Relaxed surfaces of ThCr2Si2 (I4/mmm)

Miller indices refer to the conventional cell with roughly a = 4.1 Å, c = 10.8 Å. A slab's termination, or an adsorbate's site, needn't be the most stable one. Unless it was free, the lattice is the bulk crystal's, which may come from another functional.

A (103) slab (8 Cr, 8 Si and 4 Th atoms), relaxed in r2SCAN:
20
Lattice="4.1408 0 0 -2.0704 8.1238 0 0 0 24.9612" pbc="T T F"
Cr 2.07 1.487 7.996
Si 0 7.104 8.067
Th 2.07 4.959 8.57
Si 0 2.627 8.813
Cr 0 0.043 9.101
Cr 0 6.614 10.548
Si 0 4.128 10.732
Th 2.07 1.777 11.136
Si 2.07 7.557 11.548
Cr 2.07 5.06 11.811
Cr 0 3.481 13.15
Si 0 0.985 13.413
Th 0 6.765 13.825
Si 2.07 4.414 14.228
Cr 2.07 1.928 14.413
Cr 0 0.375 15.86
Si 2.07 5.915 16.147
Th 0 3.583 16.39
Si 2.07 1.437 16.894
Cr 0 7.054 16.965

A (001) slab (4 Cr, 4 Si and 2 Th atoms), relaxed in r2SCAN with the first 5 atoms held:
10
Lattice="4.1408 0 0 0 4.1408 0 0 0 24.883" pbc="T T F"
Cr 2.07 0 10.428
Cr 0 2.07 10.428
Si 0 0 11.837
Th 2.07 2.07 13.046
Si 0 0 14.255
Th 0 0 8.146
Si 2.07 2.07 8.945
Cr 2.07 0 15.616
Cr 0 2.07 15.613
Si 2.07 2.07 16.822

A (112) slab (10 Cr, 10 Si and 5 Th atoms), relaxed in r2SCAN:
25
Lattice="5.856 0 0 0 5.9992 0 0 0 27.0227" pbc="T T F"
Si 0 3.368 7.853
Th 2.928 4.422 8.43
Cr 1.482 1.483 8.511
Cr 4.374 1.483 8.511
Si 0 5.493 8.862
Si 2.928 2.092 10.417
Cr 1.423 0.14 10.9
Cr 4.433 0.14 10.9
Th 0 3.159 10.999
Si 2.928 4.231 11.511
Si 0 0.646 12.906
Th 2.928 1.712 13.511
Cr 1.489 4.712 13.511
Cr 4.368 4.712 13.511
Si 0 2.778 14.117
Si 2.928 5.192 15.512
Th 0 0.266 16.024
Cr 1.423 3.284 16.123
Cr 4.433 3.284 16.123
Si 2.928 1.332 16.606
Si 0 3.931 18.161
Cr 1.482 1.941 18.512
Cr 4.374 1.941 18.511
Th 2.928 5.002 18.593
Si 0 0.057 19.17

A (110) slab (16 Cr, 16 Si and 8 Th atoms), relaxed in r2SCAN:
40
Lattice="5.856 0 0 0 10.4723 0 0 0 27.3319" pbc="T T F"
Cr 1.464 2.618 8.097
Cr 4.392 2.618 8.097
Si 2.928 0.962 9.212
Si 0 4.274 9.212
Th 2.928 5.458 9.357
Si 0 6.586 9.354
Si 2.928 9.122 9.354
Th 0 10.251 9.357
Cr 1.464 2.618 10.634
Cr 4.392 2.618 10.634
Cr 1.464 7.854 10.83
Cr 4.392 7.854 10.83
Si 0 1.197 12.118
Si 2.928 4.04 12.118
Th 0 5.25 12.223
Th 2.928 10.458 12.223
Si 2.928 6.456 12.26
Si 0 9.253 12.26
Cr 1.464 2.618 13.599
Cr 4.392 2.618 13.599
Cr 1.464 7.854 13.733
Cr 4.392 7.854 13.733
Th 0 0.014 15.109
Si 2.928 1.22 15.072
Si 0 4.017 15.072
Th 2.928 5.222 15.109
Si 0 6.433 15.214
Si 2.928 9.276 15.214
Cr 1.464 2.618 16.502
Cr 4.392 2.618 16.502
Cr 1.464 7.854 16.697
Cr 4.392 7.854 16.697
Th 2.928 0.222 17.975
Si 0 1.35 17.978
Si 2.928 3.886 17.978
Th 0 5.014 17.975
Si 2.928 6.199 18.12
Si 0 9.51 18.12
Cr 1.464 7.854 19.235
Cr 4.392 7.854 19.235

A (116) slab (14 Cr, 14 Si and 7 Th atoms), relaxed in r2SCAN:
35
Lattice="5.856 0 0 0 10.2262 0 0 0 25.5363" pbc="T T F"
Si 0 3.204 7.924
Cr 1.373 5.227 8.362
Cr 4.483 5.227 8.362
Th 0 0.221 8.459
Si 0 7.382 8.601
Si 2.928 0.648 9.235
Cr 1.538 2.687 9.781
Cr 4.318 2.687 9.781
Th 2.928 7.843 9.762
Si 2.928 4.723 10.236
Si 0 8.475 10.771
Th 0 5.353 11.247
Cr 1.483 0.218 11.29
Cr 4.373 0.218 11.29
Si 0 2.198 11.719
Si 2.928 6.013 12.28
Th 2.928 2.847 12.768
Cr 1.438 7.96 12.768
Cr 4.419 7.96 12.768
Si 2.928 9.907 13.257
Si 0 3.496 13.818
Cr 1.483 5.476 14.247
Cr 4.373 5.476 14.247
Th 0 0.341 14.289
Si 0 7.445 14.766
Si 2.928 0.971 15.3
Cr 1.538 3.008 15.756
Cr 4.318 3.008 15.756
Th 2.928 8.077 15.774
Si 2.928 5.047 16.301
Si 0 8.538 16.936
Th 0 5.473 17.078
Cr 1.373 0.468 17.174
Cr 4.483 0.468 17.174
Si 0 2.49 17.612
